Relaxed structures from a DFT study of these cases:
- bis(cyclopentadienyl)ruthenium adsorbed on a full inhibitor layer of bis(dimethylamino)dimethylsilane (bound by SiMe2(NMe2)2 → SiC4H12N* + C2H6N*; 1.1 per nm²) on bare TiN(100)
- the reaction RuCp2 → C10H9Ru* + H* (by C-H scission, with the H going to the surface's N; RuCp2 = bis(cyclopentadienyl)ruthenium) at a full inhibitor layer of bis(dimethylamino)dimethylsilane (bound by SiMe2(NMe2)2 → SiC4H12N* + C2H6N*; 1.1 per nm²) on bare TiN(100)
- the reaction RuCp2 → C10H9Ru* + H* (by C-H scission, on the surface's metal atoms; RuCp2 = bis(cyclopentadienyl)ruthenium) at a full inhibitor layer of bis(dimethylamino)dimethylsilane (bound by SiMe2(NMe2)2 → SiC4H12N* + C2H6N*; 1.1 per nm²) on bare TiN(100)
- the reaction [C2H6N]* + RuCp2 → C5H5* + [C2H6N]Ru(C5H5) (RuCp2 = bis(cyclopentadienyl)ruthenium) at a full inhibitor layer of bis(dimethylamino)dimethylsilane (bound by SiMe2(NMe2)2 → SiC4H12N* + C2H6N*; 1.1 per nm²) on bare TiN(100)
- bis(cyclopentadienyl)ruthenium adsorbed on a full inhibitor layer of bis(dimethylamino)dimethylsilane (bound by SiMe2(NMe2)2 → SiC4H12N* + C2H6N*; 1.1 per nm²), less one molecule per cell, on bare TiN(100)
- the reaction RuCp2 → C10H9Ru* + H* (by C-H scission, with the H going to the surface's N; RuCp2 = bis(cyclopentadienyl)ruthenium) at a full inhibitor layer of bis(dimethylamino)dimethylsilane (bound by SiMe2(NMe2)2 → SiC4H12N* + C2H6N*; 1.1 per nm²), less one molecule per cell, on bare TiN(100)
- the reaction RuCp2 → C10H9Ru* + H* (by C-H scission, on the surface's metal atoms; RuCp2 = bis(cyclopentadienyl)ruthenium) at a full inhibitor layer of bis(dimethylamino)dimethylsilane (bound by SiMe2(NMe2)2 → SiC4H12N* + C2H6N*; 1.1 per nm²), less one molecule per cell, on bare TiN(100)
- the reaction [C2H6N]* + RuCp2 → C5H5* + [C2H6N]Ru(C5H5) (RuCp2 = bis(cyclopentadienyl)ruthenium) at a full inhibitor layer of bis(dimethylamino)dimethylsilane (bound by SiMe2(NMe2)2 → SiC4H12N* + C2H6N*; 1.1 per nm²), less one molecule per cell, on bare TiN(100)

They can include metastable forms and reference structures, such as a clean host or a free molecule. Learned potentials proposed many of the starting structures, and made any amorphous part.

A slab (C22H46N84RuSi2Ti80), relaxed in r2SCAN+rVV10 with the first 80 atoms held:
235
Lattice="13.3585 0 0 0 13.3585 0 0 0 27.5" pbc="T T F"
N 0 0 6
N 6.679 0 6
Ti 4.676 0.668 6
Ti 11.355 0.668 6
N 2.672 1.336 6
N 9.351 1.336 6
Ti 0.668 2.004 6
Ti 7.347 2.004 6
N 5.343 2.672 6
N 12.023 2.672 6
Ti 3.34 3.34 6
Ti 10.019 3.34 6
N 1.336 4.008 6
N 8.015 4.008 6
Ti 6.011 4.676 6
Ti 12.691 4.676 6
N 4.008 5.343 6
N 10.687 5.343 6
Ti 2.004 6.011 6
Ti 8.683 6.011 6
N 0 6.679 6
N 6.679 6.679 6
Ti 4.676 7.347 6
Ti 11.355 7.347 6
N 2.672 8.015 6
N 9.351 8.015 6
Ti 0.668 8.683 6
Ti 7.347 8.683 6
N 5.343 9.351 6
N 12.023 9.351 6
Ti 3.34 10.019 6
Ti 10.019 10.019 6
N 1.336 10.687 6
N 8.015 10.687 6
Ti 6.011 11.355 6
Ti 12.691 11.355 6
N 4.008 12.023 6
N 10.687 12.023 6
Ti 2.004 12.691 6
Ti 8.683 12.691 6
Ti 0 0 8.112
Ti 6.679 0 8.112
N 4.676 0.668 8.112
N 11.355 0.668 8.112
Ti 2.672 1.336 8.112
Ti 9.351 1.336 8.112
N 0.668 2.004 8.112
N 7.347 2.004 8.112
Ti 5.343 2.672 8.112
Ti 12.023 2.672 8.112
N 3.34 3.34 8.112
N 10.019 3.34 8.112
Ti 1.336 4.008 8.112
Ti 8.015 4.008 8.112
N 6.011 4.676 8.112
N 12.691 4.676 8.112
Ti 4.008 5.343 8.112
Ti 10.687 5.343 8.112
N 2.004 6.011 8.112
N 8.683 6.011 8.112
Ti 0 6.679 8.112
Ti 6.679 6.679 8.112
N 4.676 7.347 8.112
N 11.355 7.347 8.112
Ti 2.672 8.015 8.112
Ti 9.351 8.015 8.112
N 0.668 8.683 8.112
N 7.347 8.683 8.112
Ti 5.343 9.351 8.112
Ti 12.023 9.351 8.112
N 3.34 10.019 8.112
N 10.019 10.019 8.112
Ti 1.336 10.687 8.112
Ti 8.015 10.687 8.112
N 6.011 11.355 8.112
N 12.691 11.355 8.112
Ti 4.008 12.023 8.112
Ti 10.687 12.023 8.112
N 2.004 12.691 8.112
N 8.683 12.691 8.112
Ti 11.396 0.657 10.206
N 2.681 1.339 10.25
N 9.364 1.339 10.228
Ti 0.666 1.976 10.222
Ti 7.327 1.996 10.231
N 5.339 2.67 10.241
N 12.024 2.672 10.236
Ti 3.353 3.349 10.229
Ti 10.03 3.359 10.219
N 8.012 4.013 10.227
Ti 5.971 4.676 10.24
N 10.685 5.349 10.239
Ti 2.03 6.004 10.221
Ti 8.713 6.023 10.216
N 6.68 6.679 10.234
N 13.357 6.68 10.241
Ti 4.668 7.346 10.197
Ti 11.346 7.334 10.166
N 2.666 8.021 10.233
N 9.34 8.02 10.227
Ti 0.651 8.678 10.219
Ti 7.307 8.699 10.218
N 12.024 9.355 10.238
Ti 3.385 10.011 10.224
Ti 10.029 10.003 10.218
N 1.345 10.68 10.236
N 8.019 10.684 10.225
Ti 6.008 11.351 10.217
Ti 12.702 11.381 10.202
N 4.003 12.023 10.243
N 10.685 12.023 10.232
Ti 1.978 12.704 10.226
Ti 8.667 12.695 10.21
N 6.682 13.353 10.222
Ti 4.694 0.666 10.252
N 1.332 4.003 10.25
Ti 12.67 4.693 10.251
N 4.005 5.348 10.252
N 5.342 9.349 10.252
N 0.003 13.356 10.255
Ti 2.552 1.279 12.236
Ti 9.363 1.368 12.209
Ti 12.034 2.654 12.223
Ti 1.252 4.048 12.232
Ti 8.028 4.025 12.204
Ti 0.062 6.674 12.23
Ti 6.685 6.659 12.214
Ti 2.654 8.045 12.224
Ti 9.273 8.065 12.216
Ti 12.048 9.419 12.22
Ti 1.327 10.687 12.221
Ti 8.019 10.676 12.208
Ti 3.999 11.929 12.227
Ti 10.669 12.024 12.214
Ti 5.471 2.741 12.251
Ti 10.634 5.245 12.324
N 1.982 6.023 12.334
N 8.675 6.031 12.333
N 4.673 7.344 12.301
N 12.677 11.329 12.342
N 6.015 11.357 12.322
Ti 6.82 13.308 12.278
N 11.348 0.664 12.351
N 0.66 2.004 12.373
N 7.373 2.003 12.366
N 10.018 3.326 12.4
N 6.022 4.693 12.398
N 12.678 4.685 12.421
Ti 4.01 5.467 12.424
N 0.661 8.688 12.391
N 7.35 8.684 12.38
N 3.338 10.02 12.374
N 10.022 10.023 12.369
N 2.012 12.676 12.372
N 8.721 12.682 12.361
N 3.33 3.297 12.51
Ti 13.327 13.318 12.549
Ti 5.352 9.32 12.565
N 4.695 0.654 12.682
N 11.353 7.389 12.776
H 3.313 3.547 13.517
Si 5.119 0.642 14.374
H 5.992 3.022 14.516
Si 11.115 7.171 14.472
N 5.271 9.205 14.54
N 13.297 13.164 14.528
H 1.868 6.852 14.611
N 6.762 13.297 14.588
N 10.403 5.534 14.686
C 3.766 5.661 14.653
H 7.085 8.174 14.707
H 9 8.622 14.672
H 1.259 11.537 14.671
H 7.815 1.773 14.762
H 8.388 6.192 14.776
H 6.137 11.268 14.78
H 8.797 0.307 14.939
H 12.021 1.428 14.887
H 0.204 3.325 14.902
H 3.328 9.95 14.855
H 7.877 11.547 14.929
H 2.357 1.833 14.967
H 8.62 4.447 14.963
H 3.911 11.932 14.954
C 5.308 2.358 15.066
H 10.857 3.532 15.134
H 12.247 4.625 15.053
C 7.827 0.766 15.17
H 4.369 2.895 15.19
C 9.037 5.436 15.207
C 2.679 6.443 15.195
C 9.935 8.431 15.207
H 12.968 11.192 15.247
C 0.395 11.973 15.191
C 6.884 11.955 15.171
H 0.02 6.457 15.336
H 13.19 8.214 15.318
C 6.284 8.552 15.338
H 10.449 9.396 15.267
C 3.935 12.951 15.35
H 2.909 13.316 15.323
C 12.339 0.493 15.354
C 11.218 4.538 15.377
C 4.169 9.538 15.415
C 12.668 7.27 15.503
H 11.422 13.249 15.522
C 2.02 2.44 15.791
C 0.854 3.248 15.758
H 5.489 4.801 15.808
C 4.572 5.373 15.811
H 5.863 7.71 15.906
H 3.816 8.654 15.955
H 5.751 2.282 16.065
H 6.736 9.241 16.077
Ru 2.58 4.528 16.218
H 9.656 8.127 16.221
H 4.47 10.27 16.186
H 0.723 12.176 16.224
H 12.752 0.738 16.345
H 7.739 0.819 16.264
H 9.025 5.534 16.302
H 6.812 11.997 16.267
H 4.244 12.862 16.396
H 11.17 4.662 16.467
C 2.817 6.629 16.606
H 12.4 7.24 16.565
C 0.689 3.84 17.048
C 4.012 5.953 16.994
C 2.592 2.522 17.095
H 2.15 7.183 17.252
H 3.479 2.011 17.439
H 13.259 4.508 17.354
C 1.765 3.388 17.875
H 4.416 5.891 17.995
H 1.923 3.654 18.909

A slab (C22H46N84RuSi2Ti80), relaxed in r2SCAN+rVV10 with the first 80 atoms held:
235
Lattice="13.3585 0 0 0 13.3585 0 0 0 27.5" pbc="T T F"
N 0 0 6
N 6.679 0 6
Ti 4.676 0.668 6
Ti 11.355 0.668 6
N 2.672 1.336 6
N 9.351 1.336 6
Ti 0.668 2.004 6
Ti 7.347 2.004 6
N 5.343 2.672 6
N 12.023 2.672 6
Ti 3.34 3.34 6
Ti 10.019 3.34 6
N 1.336 4.008 6
N 8.015 4.008 6
Ti 6.011 4.676 6
Ti 12.691 4.676 6
N 4.008 5.343 6
N 10.687 5.343 6
Ti 2.004 6.011 6
Ti 8.683 6.011 6
N 0 6.679 6
N 6.679 6.679 6
Ti 4.676 7.347 6
Ti 11.355 7.347 6
N 2.672 8.015 6
N 9.351 8.015 6
Ti 0.668 8.683 6
Ti 7.347 8.683 6
N 5.343 9.351 6
N 12.023 9.351 6
Ti 3.34 10.019 6
Ti 10.019 10.019 6
N 1.336 10.687 6
N 8.015 10.687 6
Ti 6.011 11.355 6
Ti 12.691 11.355 6
N 4.008 12.023 6
N 10.687 12.023 6
Ti 2.004 12.691 6
Ti 8.683 12.691 6
Ti 0 0 8.112
Ti 6.679 0 8.112
N 4.676 0.668 8.112
N 11.355 0.668 8.112
Ti 2.672 1.336 8.112
Ti 9.351 1.336 8.112
N 0.668 2.004 8.112
N 7.347 2.004 8.112
Ti 5.343 2.672 8.112
Ti 12.023 2.672 8.112
N 3.34 3.34 8.112
N 10.019 3.34 8.112
Ti 1.336 4.008 8.112
Ti 8.015 4.008 8.112
N 6.011 4.676 8.112
N 12.691 4.676 8.112
Ti 4.008 5.343 8.112
Ti 10.687 5.343 8.112
N 2.004 6.011 8.112
N 8.683 6.011 8.112
Ti 0 6.679 8.112
Ti 6.679 6.679 8.112
N 4.676 7.347 8.112
N 11.355 7.347 8.112
Ti 2.672 8.015 8.112
Ti 9.351 8.015 8.112
N 0.668 8.683 8.112
N 7.347 8.683 8.112
Ti 5.343 9.351 8.112
Ti 12.023 9.351 8.112
N 3.34 10.019 8.112
N 10.019 10.019 8.112
Ti 1.336 10.687 8.112
Ti 8.015 10.687 8.112
N 6.011 11.355 8.112
N 12.691 11.355 8.112
Ti 4.008 12.023 8.112
Ti 10.687 12.023 8.112
N 2.004 12.691 8.112
N 8.683 12.691 8.112
Ti 4.694 0.666 10.249
Ti 11.396 0.657 10.206
N 2.681 1.339 10.25
N 9.364 1.339 10.228
Ti 0.667 1.976 10.223
Ti 7.327 1.996 10.231
N 5.339 2.67 10.241
N 12.024 2.672 10.235
Ti 3.353 3.349 10.23
Ti 10.03 3.358 10.218
N 1.331 4.003 10.25
N 8.012 4.013 10.227
Ti 5.972 4.676 10.24
Ti 12.67 4.692 10.25
N 10.685 5.349 10.239
Ti 2.03 6.003 10.22
Ti 8.713 6.024 10.218
N 6.68 6.679 10.234
N 13.357 6.68 10.241
Ti 4.668 7.346 10.197
Ti 11.345 7.334 10.167
N 2.666 8.021 10.233
N 9.34 8.02 10.227
Ti 0.652 8.679 10.219
Ti 7.308 8.698 10.219
N 12.023 9.354 10.238
Ti 3.384 10.011 10.223
Ti 10.028 10.002 10.219
N 1.345 10.68 10.236
N 8.019 10.684 10.225
Ti 6.008 11.35 10.218
Ti 12.703 11.381 10.201
N 4.003 12.023 10.243
N 10.685 12.022 10.232
Ti 1.978 12.704 10.227
Ti 8.667 12.695 10.21
N 6.682 13.353 10.222
N 4.006 5.347 10.252
N 5.342 9.349 10.252
N 0.003 13.356 10.255
Ti 2.552 1.279 12.236
Ti 9.363 1.367 12.209
Ti 12.034 2.653 12.223
Ti 1.251 4.047 12.232
Ti 8.029 4.025 12.204
Ti 0.063 6.675 12.229
Ti 6.684 6.659 12.214
Ti 2.655 8.045 12.223
Ti 9.272 8.065 12.218
Ti 12.049 9.419 12.22
Ti 1.327 10.687 12.22
Ti 8.018 10.677 12.209
Ti 3.999 11.929 12.227
Ti 10.668 12.024 12.213
Ti 5.471 2.742 12.251
Ti 10.636 5.243 12.323
N 1.982 6.022 12.332
N 8.676 6.031 12.335
N 4.673 7.344 12.3
N 12.677 11.329 12.341
N 6.015 11.356 12.323
Ti 6.82 13.307 12.279
N 11.348 0.663 12.35
N 0.66 2.003 12.374
N 7.373 2.003 12.366
N 10.019 3.325 12.4
N 6.022 4.693 12.398
N 12.678 4.684 12.42
Ti 4.008 5.467 12.424
N 0.661 8.688 12.391
N 7.349 8.684 12.38
N 3.338 10.02 12.372
N 10.022 10.023 12.368
N 2.012 12.676 12.373
N 8.721 12.682 12.362
N 3.331 3.298 12.51
Ti 13.327 13.319 12.55
Ti 5.351 9.32 12.564
N 4.695 0.654 12.685
N 11.356 7.389 12.773
H 3.311 3.548 13.517
Si 5.12 0.644 14.376
H 5.998 3.024 14.518
Si 11.1 7.177 14.467
N 5.262 9.197 14.538
N 13.292 13.157 14.529
H 1.848 6.84 14.604
H 8.948 8.585 14.631
N 6.762 13.297 14.59
N 10.417 5.528 14.681
C 3.752 5.66 14.654
H 7.035 8.091 14.699
H 1.269 11.541 14.667
H 7.821 1.769 14.76
H 8.387 6.136 14.774
H 6.136 11.267 14.78
H 8.796 0.3 14.949
H 11.98 1.393 14.886
H 0.183 3.286 14.932
H 3.332 9.974 14.853
H 7.876 11.547 14.933
H 2.356 1.826 14.971
H 8.664 4.398 14.97
H 12.286 4.667 15.048
H 3.927 11.934 14.972
C 5.31 2.361 15.066
H 10.925 3.537 15.125
C 7.828 0.764 15.173
H 4.372 2.9 15.187
C 9.056 5.399 15.208
C 2.66 6.437 15.191
C 9.881 8.414 15.178
H 10.372 9.389 15.246
H 12.982 11.181 15.243
C 0.402 11.968 15.188
C 6.881 11.955 15.173
H 13.136 8.274 15.341
C 6.263 8.523 15.334
H 2.907 13.312 15.315
C 12.324 0.469 15.357
C 11.259 4.553 15.369
H 0.01 6.523 15.361
C 4.165 9.545 15.413
C 3.936 12.957 15.356
C 12.635 7.317 15.519
H 11.423 13.205 15.535
C 2.02 2.428 15.799
C 0.844 3.221 15.779
H 5.474 4.81 15.817
C 4.555 5.377 15.816
H 5.819 7.717 15.933
H 3.794 8.664 15.947
H 6.763 9.211 16.042
H 5.751 2.284 16.066
Ru 2.567 4.521 16.218
H 9.591 8.103 16.187
H 4.475 10.267 16.189
H 0.728 12.172 16.221
H 12.738 0.729 16.343
H 7.733 0.824 16.266
H 9.045 5.502 16.302
H 6.807 11.996 16.268
H 4.236 12.884 16.406
H 11.205 4.673 16.46
C 2.793 6.628 16.601
H 12.354 7.279 16.577
C 3.988 5.957 16.995
C 2.606 2.516 17.097
C 0.689 3.812 17.07
H 2.121 7.179 17.244
H 3.501 2.016 17.432
H 13.255 4.473 17.384
C 1.778 3.374 17.884
H 4.39 5.9 17.996
H 1.945 3.643 18.915

A slab (C15H35N83Si2Ti80), relaxed in r2SCAN+rVV10 with the first 80 atoms held:
215
Lattice="13.3585 0 0 0 13.3585 0 0 0 27.5" pbc="T T F"
N 0 0 6
N 6.679 0 6
Ti 4.676 0.668 6
Ti 11.355 0.668 6
N 2.672 1.336 6
N 9.351 1.336 6
Ti 0.668 2.004 6
Ti 7.347 2.004 6
N 5.343 2.672 6
N 12.023 2.672 6
Ti 3.34 3.34 6
Ti 10.019 3.34 6
N 1.336 4.008 6
N 8.015 4.008 6
Ti 6.011 4.676 6
Ti 12.691 4.676 6
N 4.008 5.343 6
N 10.687 5.343 6
Ti 2.004 6.011 6
Ti 8.683 6.011 6
N 0 6.679 6
N 6.679 6.679 6
Ti 4.676 7.347 6
Ti 11.355 7.347 6
N 2.672 8.015 6
N 9.351 8.015 6
Ti 0.668 8.683 6
Ti 7.347 8.683 6
N 5.343 9.351 6
N 12.023 9.351 6
Ti 3.34 10.019 6
Ti 10.019 10.019 6
N 1.336 10.687 6
N 8.015 10.687 6
Ti 6.011 11.355 6
Ti 12.691 11.355 6
N 4.008 12.023 6
N 10.687 12.023 6
Ti 2.004 12.691 6
Ti 8.683 12.691 6
Ti 0 0 8.112
Ti 6.679 0 8.112
N 4.676 0.668 8.112
N 11.355 0.668 8.112
Ti 2.672 1.336 8.112
Ti 9.351 1.336 8.112
N 0.668 2.004 8.112
N 7.347 2.004 8.112
Ti 5.343 2.672 8.112
Ti 12.023 2.672 8.112
N 3.34 3.34 8.112
N 10.019 3.34 8.112
Ti 1.336 4.008 8.112
Ti 8.015 4.008 8.112
N 6.011 4.676 8.112
N 12.691 4.676 8.112
Ti 4.008 5.343 8.112
Ti 10.687 5.343 8.112
N 2.004 6.011 8.112
N 8.683 6.011 8.112
Ti 0 6.679 8.112
Ti 6.679 6.679 8.112
N 4.676 7.347 8.112
N 11.355 7.347 8.112
Ti 2.672 8.015 8.112
Ti 9.351 8.015 8.112
N 0.668 8.683 8.112
N 7.347 8.683 8.112
Ti 5.343 9.351 8.112
Ti 12.023 9.351 8.112
N 3.34 10.019 8.112
N 10.019 10.019 8.112
Ti 1.336 10.687 8.112
Ti 8.015 10.687 8.112
N 6.011 11.355 8.112
N 12.691 11.355 8.112
Ti 4.008 12.023 8.112
Ti 10.687 12.023 8.112
N 2.004 12.691 8.112
N 8.683 12.691 8.112
N 0 -0.001 10.224
Ti 11.344 0.646 10.198
Ti 4.687 0.661 10.236
N 2.675 1.332 10.233
N 9.352 1.338 10.24
Ti 0.669 2.005 10.213
Ti 7.337 1.982 10.227
N 5.345 2.668 10.234
N 12.021 2.668 10.229
Ti 3.345 3.327 10.211
Ti 10.024 3.358 10.224
N 1.332 4.01 10.23
N 8.013 4.006 10.232
Ti 6.008 4.674 10.217
Ti 12.669 4.699 10.224
N 10.687 5.347 10.233
N 4.007 5.351 10.235
Ti 1.999 6.015 10.22
Ti 8.71 6.016 10.233
N 6.682 6.68 10.237
N 13.356 6.684 10.238
Ti 11.347 7.336 10.216
Ti 4.68 7.375 10.199
N 2.671 8.018 10.231
N 9.344 8.025 10.244
Ti 0.66 8.678 10.224
Ti 7.323 8.697 10.233
N 12.019 9.347 10.243
Ti 3.384 10.01 10.218
Ti 10.029 10.03 10.233
N 1.338 10.684 10.235
Ti 6.003 11.358 10.242
Ti 12.662 11.359 10.207
N 4.01 12.022 10.232
Ti 2.015 12.689 10.221
Ti 8.683 12.688 10.244
N 5.35 9.355 10.258
N 8.016 10.689 10.25
N 10.681 12.024 10.268
N 6.684 13.351 10.251
Ti 2.575 1.373 12.217
Ti 9.372 1.358 12.236
Ti 12.056 2.657 12.213
Ti 5.357 2.765 12.223
Ti 1.337 4.008 12.214
Ti 8.006 4.006 12.217
Ti 3.978 5.35 12.22
Ti 0.095 6.665 12.234
Ti 6.664 6.653 12.222
Ti 2.682 8.036 12.224
Ti 9.266 8.044 12.242
Ti 12.046 9.436 12.233
Ti 1.328 10.684 12.209
Ti 8.023 10.691 12.245
Ti 3.964 11.929 12.236
Ti 13.352 13.338 12.212
N 11.367 0.694 12.3
Ti 10.655 5.219 12.306
N 4.668 7.323 12.318
N 12.709 11.343 12.322
Ti 6.798 13.356 12.329
N 0.66 2.004 12.394
N 7.343 2.016 12.362
N 3.333 3.341 12.374
N 10.02 3.316 12.39
N 6.003 4.682 12.398
N 12.701 4.677 12.356
N 2.009 6.016 12.398
N 8.678 6.013 12.373
N 0.666 8.688 12.387
N 7.347 8.679 12.392
N 3.329 10.016 12.352
N 10.023 10.016 12.376
N 6.01 11.364 12.351
Ti 10.682 12.053 12.409
N 1.996 12.689 12.37
N 8.702 12.699 12.414
Ti 5.362 9.327 12.532
N 4.636 0.683 12.638
N 11.364 7.352 12.702
Si 4.783 0.475 14.356
Si 11.208 7.065 14.409
H 12.473 12.75 14.375
N 5.189 9.158 14.517
N 6.505 0.119 14.643
N 10.756 5.337 14.636
H 3.092 9.012 14.603
H 3.946 11.41 14.607
H 8.842 7.847 14.674
H 12.749 4.643 14.837
H 8.667 5.634 14.831
C 11.504 12.468 14.775
H 7.031 2.16 14.87
H 0.315 6.808 14.91
H 6.219 11.393 14.86
H 4.772 2.932 14.981
H 11.5 3.401 15.003
H 7.229 9.309 14.994
C 3.783 12.404 15.05
H 2.714 12.623 15.037
H 9.225 3.967 15.062
H 3.956 7.526 15.093
C 9.812 8.057 15.145
C 3.987 8.635 15.115
H 9.986 9.132 15.083
H 7.896 11.963 15.102
H 8.343 1.002 15.157
H 3.205 2.178 15.212
C 11.758 4.443 15.234
H 11.872 10.302 15.161
H 10.658 1.114 15.295
C 7.276 1.189 15.297
C 4.282 2.008 15.308
C 9.459 5.022 15.254
C 12.818 7.36 15.32
H 13.092 8.417 15.298
C 6.838 12.186 15.273
H 6.511 7.738 15.389
C 6.317 8.832 15.353
C 11.308 11.196 15.396
C 10.676 0.045 15.474
H 4.094 12.281 16.093
H 9.674 7.797 16.2
H 3.891 8.931 16.172
H 11.776 4.544 16.326
H 9.486 5.167 16.342
H 7.077 1.208 16.377
H 4.507 1.877 16.371
H 12.722 7.058 16.368
H 6.157 9.152 16.396
C 10.343 11.339 16.387
H 6.688 12.228 16.36
C 9.966 12.708 16.443
H 9.933 10.552 17.006
H 9.221 13.119 17.11

A slab (C16H28N82RuSiTi80), relaxed in r2SCAN+rVV10 with the first 80 atoms held:
208
Lattice="13.3585 0 0 0 13.3585 0 0 0 27.5" pbc="T T F"
N 0 0 6
N 6.679 0 6
Ti 4.676 0.668 6
Ti 11.355 0.668 6
N 2.672 1.336 6
N 9.351 1.336 6
Ti 0.668 2.004 6
Ti 7.347 2.004 6
N 5.343 2.672 6
N 12.023 2.672 6
Ti 3.34 3.34 6
Ti 10.019 3.34 6
N 1.336 4.008 6
N 8.015 4.008 6
Ti 6.011 4.676 6
Ti 12.691 4.676 6
N 4.008 5.343 6
N 10.687 5.343 6
Ti 2.004 6.011 6
Ti 8.683 6.011 6
N 0 6.679 6
N 6.679 6.679 6
Ti 4.676 7.347 6
Ti 11.355 7.347 6
N 2.672 8.015 6
N 9.351 8.015 6
Ti 0.668 8.683 6
Ti 7.347 8.683 6
N 5.343 9.351 6
N 12.023 9.351 6
Ti 3.34 10.019 6
Ti 10.019 10.019 6
N 1.336 10.687 6
N 8.015 10.687 6
Ti 6.011 11.355 6
Ti 12.691 11.355 6
N 4.008 12.023 6
N 10.687 12.023 6
Ti 2.004 12.691 6
Ti 8.683 12.691 6
Ti 0 0 8.112
Ti 6.679 0 8.112
N 4.676 0.668 8.112
N 11.355 0.668 8.112
Ti 2.672 1.336 8.112
Ti 9.351 1.336 8.112
N 0.668 2.004 8.112
N 7.347 2.004 8.112
Ti 5.343 2.672 8.112
Ti 12.023 2.672 8.112
N 3.34 3.34 8.112
N 10.019 3.34 8.112
Ti 1.336 4.008 8.112
Ti 8.015 4.008 8.112
N 6.011 4.676 8.112
N 12.691 4.676 8.112
Ti 4.008 5.343 8.112
Ti 10.687 5.343 8.112
N 2.004 6.011 8.112
N 8.683 6.011 8.112
Ti 0 6.679 8.112
Ti 6.679 6.679 8.112
N 4.676 7.347 8.112
N 11.355 7.347 8.112
Ti 2.672 8.015 8.112
Ti 9.351 8.015 8.112
N 0.668 8.683 8.112
N 7.347 8.683 8.112
Ti 5.343 9.351 8.112
Ti 12.023 9.351 8.112
N 3.34 10.019 8.112
N 10.019 10.019 8.112
Ti 1.336 10.687 8.112
Ti 8.015 10.687 8.112
N 6.011 11.355 8.112
N 12.691 11.355 8.112
Ti 4.008 12.023 8.112
Ti 10.687 12.023 8.112
N 2.004 12.691 8.112
N 8.683 12.691 8.112
Ti 4.69 0.664 10.219
Ti 11.355 0.662 10.216
N 2.676 1.331 10.242
N 9.355 1.338 10.235
Ti 0.67 2.003 10.225
Ti 7.338 1.99 10.235
N 5.343 2.669 10.237
N 12.022 2.672 10.238
Ti 3.341 3.329 10.224
Ti 10.02 3.343 10.213
N 1.334 4.01 10.237
N 8.015 4.009 10.236
Ti 6.006 4.671 10.228
Ti 12.688 4.681 10.216
N 10.687 5.346 10.237
N 4.007 5.351 10.239
Ti 2.005 6.012 10.218
Ti 8.687 6.017 10.214
N 0.003 6.681 10.24
N 6.679 6.68 10.239
Ti 11.359 7.347 10.223
Ti 4.683 7.373 10.209
N 2.67 8.016 10.237
N 9.343 8.019 10.24
Ti 0.663 8.686 10.222
Ti 7.312 8.696 10.222
N 12.022 9.35 10.235
Ti 3.374 10.011 10.23
Ti 10.024 10.018 10.221
N 1.342 10.683 10.238
N 8.016 10.686 10.239
Ti 6.003 11.353 10.24
Ti 12.685 11.355 10.205
N 4.008 12.024 10.24
N 10.682 12.023 10.234
Ti 2.009 12.69 10.233
Ti 8.668 12.698 10.242
N -0.001 13.357 10.235
N 6.678 13.354 10.245
N 5.345 9.354 10.262
Ti 2.579 1.367 12.232
Ti 9.374 1.359 12.224
Ti 12.034 2.674 12.23
Ti 5.361 2.769 12.234
Ti 1.334 4.025 12.228
Ti 8.031 4.015 12.223
Ti 3.986 5.349 12.225
Ti 10.685 5.343 12.23
Ti 0.001 6.681 12.233
Ti 6.677 6.666 12.229
Ti 2.671 8.021 12.23
Ti 9.355 8.009 12.223
Ti 12.023 9.358 12.234
Ti 1.308 10.688 12.223
Ti 8.017 10.67 12.225
Ti 3.97 11.932 12.238
Ti 10.685 12.021 12.246
Ti 13.345 13.341 12.231
N 4.667 7.325 12.332
N 12.69 11.349 12.328
Ti 6.809 13.344 12.316
N 11.36 0.675 12.376
N 0.662 2.007 12.405
N 7.353 2.017 12.375
N 3.334 3.343 12.387
N 10.026 3.345 12.39
N 6.011 4.684 12.403
N 12.689 4.682 12.388
N 2 6.018 12.39
N 8.688 6.014 12.387
N 11.353 7.347 12.392
N 0.662 8.684 12.39
N 7.354 8.676 12.368
N 3.329 10.017 12.372
N 10.016 10.008 12.371
N 6.013 11.359 12.352
N 1.996 12.689 12.392
N 8.709 12.687 12.408
Ti 5.358 9.328 12.537
N 4.656 0.678 12.694
Si 4.913 0.555 14.399
N 5.269 9.173 14.535
N 6.618 0.061 14.66
H 3.174 9.161 14.69
H 3.913 11.607 14.788
H 7.375 2.028 14.868
H 5.207 3.034 14.876
H 7.337 9.136 14.911
H 6.192 11.346 14.867
H 10.313 12.592 14.923
H 8.562 0.739 15.089
H 10.427 9.901 15.143
H 7.897 11.802 15.069
C 11.203 12.005 15.113
H 2.776 12.922 15.138
H 3.587 2.469 15.243
H 3.953 7.63 15.17
C 4.056 8.734 15.18
C 11.26 10.579 15.248
C 3.823 12.619 15.206
H 12.806 0.207 15.275
C 7.522 1.034 15.282
C 4.643 2.187 15.285
C 6.401 8.753 15.325
C 6.861 12.104 15.271
C 12.525 12.521 15.31
H 6.496 7.648 15.37
C 12.618 10.218 15.515
C 0.038 11.416 15.558
H 12.992 9.215 15.661
H 1.1 11.472 15.744
H 4.021 9.041 16.239
H 4.933 2.096 16.337
H 4.091 12.525 16.264
H 7.382 1.066 16.371
H 6.318 9.099 16.369
H 6.739 12.147 16.363
Ru 11.867 11.502 17.119
H 9.619 12.854 18.399
C 10.509 12.289 18.628
H 9.772 10.174 18.658
H 12.079 0.516 18.813
C 10.59 10.869 18.765
C 11.813 12.83 18.847
C 11.945 10.532 19.067
C 12.701 11.744 19.118
H 12.33 9.538 19.23
H 0.398 11.824 19.325
